Relaxed structures: P63/mmc Pr(0001) on I41/a SrWO4(101)

12 cells of Pr(0001) on 4 of SrWO4(101), with [1-210] along [010]; the film is strained by +0.8% and −3.3% in the plane and +1.6% along its normal. The learned potential PET-MAD placed the film on the substrate, for up to three pairs of terminations. DFT then relaxed up to 6 Å on each side of the interface, with the rest of the substrate held and the rest of the film rigid, and the same atoms of each slab alone.

The interface (O128Pr48Sr32W32), relaxed in r2SCAN+rVV10:
240
Lattice="-10.8124 0 0 0 -13.0183 0 0 0 43.2" pbc="T T F"
O -9.173 -7.03 6.847
O -3.767 -7.03 6.847
O -6.47 -0.521 6.847
O -1.064 -0.521 6.847
Sr -8.046 -11.634 7.135
Sr -2.64 -11.634 7.135
Sr -10.749 -5.125 7.135
Sr -5.343 -5.125 7.135
O -7.454 -9.296 7.254
O -2.048 -9.296 7.254
O -10.157 -2.787 7.254
O -4.751 -2.787 7.254
O -10.101 -10.297 7.771
O -4.695 -10.297 7.771
O -7.398 -3.788 7.771
O -1.992 -3.788 7.771
W -8.109 -7.839 8.013
W -2.703 -7.839 8.013
W -5.406 -1.329 8.013
W 0 -1.329 8.013
O -6.727 -6.728 8.332
O -1.321 -6.728 8.332
O -9.43 -0.219 8.332
O -4.024 -0.219 8.332
O -6.671 -11.786 9.124
O -1.265 -11.786 9.124
O -9.374 -5.277 9.124
O -3.968 -5.277 9.124
W -10.801 -10.554 9.369
W -5.394 -10.554 9.369
W -8.098 -4.045 9.369
W -2.691 -4.045 9.369
O -8.936 -8.217 9.569
O -3.53 -8.217 9.569
O -6.233 -1.708 9.569
O -0.827 -1.708 9.569
O -6.19 -9.131 10.102
O -0.784 -9.131 10.102
O -8.893 -2.622 10.102
O -3.487 -2.622 10.102
O -9.495 -11.129 10.448
O -4.089 -11.129 10.448
O -6.792 -4.62 10.448
O -1.386 -4.62 10.448
Sr -5.408 -6.772 10.572
Sr -0.001 -6.772 10.572
Sr -8.111 -0.263 10.572
Sr -2.704 -0.263 10.572
Sr -8.109 -9.428 11.802
Sr -2.703 -9.428 11.802
Sr -5.406 -2.919 11.802
Sr 0 -2.919 11.802
O -6.678 -11.545 11.914
O -1.272 -11.545 11.914
O -9.382 -5.036 11.914
O -3.975 -5.036 11.914
O -7.332 -7.04 12.284
O -1.926 -7.04 12.284
O -10.035 -0.531 12.284
O -4.629 -0.531 12.284
O -10.035 -7.935 12.693
O -4.629 -7.935 12.693
O -7.332 -1.426 12.693
O -1.926 -1.426 12.693
W -5.406 -12.122 13.031
W 0 -12.122 13.031
W -8.109 -5.613 13.031
W -2.703 -5.613 13.031
O -9.54 -10.9 13.328
O -4.134 -10.9 13.328
O -6.837 -4.391 13.328
O -1.431 -4.391 13.328
O -6.678 -9.528 13.964
O -1.272 -9.528 13.964
O -9.382 -3.019 13.964
O -3.975 -3.019 13.964
W -5.406 -8.306 14.261
W 0 -8.306 14.261
W -8.109 -1.797 14.261
W -2.703 -1.797 14.261
O -6.183 -12.493 14.599
O -0.777 -12.493 14.599
O -8.886 -5.984 14.599
O -3.48 -5.984 14.599
O -6.183 -6.878 15.008
O -0.777 -6.878 15.008
O -8.886 -0.369 15.008
O -3.48 -0.369 15.008
O -9.54 -8.882 15.378
O -4.134 -8.882 15.378
O -6.837 -2.373 15.378
O -1.431 -2.373 15.378
Sr -8.109 -10.999 15.49
Sr -2.703 -10.999 15.49
Sr -5.406 -4.49 15.49
Sr 0 -4.49 15.49
Sr -8.109 -7.183 16.72
Sr -2.703 -7.183 16.72
Sr -5.406 -0.674 16.72
Sr 0 -0.674 16.72
O -6.678 -9.3 16.832
O -1.272 -9.3 16.832
O -9.382 -2.791 16.832
O -3.975 -2.791 16.832
O -10.035 -11.304 17.203
O -4.629 -11.304 17.203
O -7.332 -4.795 17.203
O -1.926 -4.795 17.203
O -7.332 -12.199 17.611
O -1.926 -12.199 17.611
O -10.035 -5.69 17.611
O -4.629 -5.69 17.611
W -5.406 -9.877 17.949
W 0 -9.877 17.949
W -8.109 -3.368 17.949
W -2.703 -3.368 17.949
O -9.54 -8.655 18.246
O -4.134 -8.655 18.246
O -6.837 -2.146 18.246
O -1.431 -2.146 18.246
O -6.678 -7.283 18.882
O -1.272 -7.283 18.882
O -9.382 -0.774 18.882
O -3.975 -0.774 18.882
W -8.109 -12.57 19.179
W -2.703 -12.57 19.179
W -5.406 -6.061 19.179
W 0 -6.061 19.179
O -6.183 -10.248 19.517
O -0.777 -10.248 19.517
O -8.886 -3.738 19.517
O -3.48 -3.738 19.517
O -8.886 -11.143 19.926
O -3.48 -11.143 19.926
O -6.183 -4.633 19.926
O -0.777 -4.633 19.926
O -9.576 -6.613 20.319
O -4.173 -6.607 20.331
O -6.899 -0.178 20.31
Sr -8.145 -8.749 20.419
Sr -10.723 -2.273 20.437
Sr -5.412 -2.331 20.4
O -1.528 -0.157 20.417
Sr -2.847 -8.75 20.557
Sr -5.377 -11.409 21.571
Sr -2.572 -4.899 21.613
O -4.119 -0.58 21.582
Sr -10.64 -11.268 21.702
Sr -8.144 -4.963 21.714
O -7.366 -2.585 21.941
O -1.834 -2.423 21.962
O -9.942 -8.883 22.13
O -9.543 -0.621 22.091
O -1.851 -7.185 22.194
O -4.726 -8.993 22.286
O -7.451 -7.296 22.33
O -7.182 -10.063 22.5
O -4.668 -4.059 22.514
W -2.612 -0.901 22.476
O -1.575 -9.829 22.832
O -10.023 -3.571 22.837
W -7.994 -1.189 22.833
O -6.71 -12.995 22.975
W -0.343 -7.907 23.025
O -1.504 -12.554 23.087
W -6.183 -8.325 23.201
O -10.399 -6.181 23.321
O -3.933 -11.585 23.582
O -5.394 -6.623 23.717
O -9.244 -11.387 23.843
W -5.288 -4.66 24.075
O -3.196 -1.367 24.101
W -2.413 -10.803 24.226
O -1.812 -4.883 24.169
O -7.196 -4.61 24.155
W -0.006 -4.367 24.241
W -7.873 -10.234 24.3
Sr -3.141 -7.233 24.517
O -8.344 -1.556 24.561
Sr -10.646 -0.375 24.617
O -0.755 -8.12 24.784
Sr -8.458 -6.642 24.789
Sr -5.251 -0.184 24.9
O -6.21 -8.849 25.034
O -5.454 -2.886 25.046
O -0.658 -2.708 25.112
O -3.173 -9.588 25.337
O -8.905 -9.077 25.337
O -1.067 -11.201 25.494
O -7.112 -11.4 25.588
Pr -3.071 -3.183 25.65
O -4.266 -5.283 25.652
O -9.565 -4.442 25.797
Pr -7.403 -3.252 26.236
Pr -0.019 -9.324 26.747
Pr -8.354 -12.732 27.309
Pr -7.091 -9.367 27.266
Pr -10.791 -2.924 27.398
Pr -1.782 -12.531 27.468
Pr -3.666 -9.54 27.621
Pr -5.303 -6.108 27.619
Pr -1.782 -6.156 27.978
Pr -9.132 -6.012 28.037
Pr -5.127 -12.76 28.34
Pr -10.592 -11.728 30.167
Pr -8.829 -1.964 30.23
Pr -1.955 -1.939 30.248
Pr -5.391 -2.208 30.376
Pr -8.955 -8.483 30.493
Pr -1.628 -8.485 30.474
Pr -5.351 -8.447 30.542
Pr -7.15 -11.678 30.632
Pr -7.139 -5.203 30.671
Pr -3.522 -5.221 30.692
Pr -10.784 -5.063 30.748
Pr -3.314 -11.695 30.774
Pr -8.864 -12.956 33.589
Pr -5.26 -12.956 33.589
Pr -1.656 -12.956 33.589
Pr -10.666 -9.702 33.589
Pr -7.062 -9.702 33.589
Pr -3.458 -9.702 33.589
Pr -8.864 -6.447 33.589
Pr -5.26 -6.447 33.589
Pr -1.656 -6.447 33.589
Pr -10.666 -3.193 33.589
Pr -7.062 -3.193 33.589
Pr -3.458 -3.193 33.589
Pr -8.872 -10.787 36.426
Pr -5.268 -10.787 36.426
Pr -1.664 -10.787 36.426
Pr -10.674 -7.533 36.426
Pr -7.07 -7.533 36.426
Pr -3.466 -7.533 36.426
Pr -8.872 -4.278 36.426
Pr -5.268 -4.278 36.426
Pr -1.664 -4.278 36.426
Pr -10.674 -1.024 36.426
Pr -7.07 -1.024 36.426
Pr -3.466 -1.024 36.426

The strained slab of P63/mmc Pr(0001) alone (Pr48), relaxed in r2SCAN+rVV10:
48
Lattice="-10.8124 0 0 0 -13.0183 0 0 0 22.4" pbc="T T F"
Pr -8.921 -12.982 6.748
Pr -1.734 -12.96 6.725
Pr -5.314 -12.932 6.74
Pr -10.723 -9.728 6.736
Pr -7.137 -9.714 6.733
Pr -3.502 -9.73 6.724
Pr -8.922 -6.472 6.747
Pr -5.314 -6.426 6.749
Pr -1.73 -6.449 6.721
Pr -10.723 -3.219 6.735
Pr -7.138 -3.206 6.736
Pr -3.499 -3.225 6.721
Pr -10.729 -11.759 9.591
Pr -7.124 -11.76 9.595
Pr -3.515 -11.761 9.621
Pr -8.923 -8.518 9.608
Pr -5.321 -8.511 9.575
Pr -1.718 -8.514 9.59
Pr -10.728 -5.253 9.591
Pr -3.512 -5.252 9.623
Pr -7.124 -5.248 9.597
Pr -8.924 -2.009 9.612
Pr -5.319 -2.001 9.57
Pr -1.717 -2.007 9.59
Pr -10.678 -9.777 12.719
Pr -7.074 -9.777 12.719
Pr -3.47 -9.777 12.719
Pr -8.876 -6.522 12.719
Pr -5.272 -6.522 12.719
Pr -1.667 -6.522 12.719
Pr -10.678 -3.267 12.719
Pr -7.074 -3.267 12.719
Pr -3.47 -3.267 12.719
Pr -8.876 -0.013 12.719
Pr -5.272 -0.013 12.719
Pr -1.667 -0.013 12.719
Pr -8.883 -10.862 15.557
Pr -5.279 -10.862 15.557
Pr -1.675 -10.862 15.557
Pr -10.685 -7.608 15.557
Pr -7.081 -7.608 15.557
Pr -3.477 -7.608 15.557
Pr -8.883 -4.353 15.557
Pr -5.279 -4.353 15.557
Pr -1.675 -4.353 15.557
Pr -10.685 -1.099 15.557
Pr -7.081 -1.099 15.557
Pr -3.477 -1.099 15.557
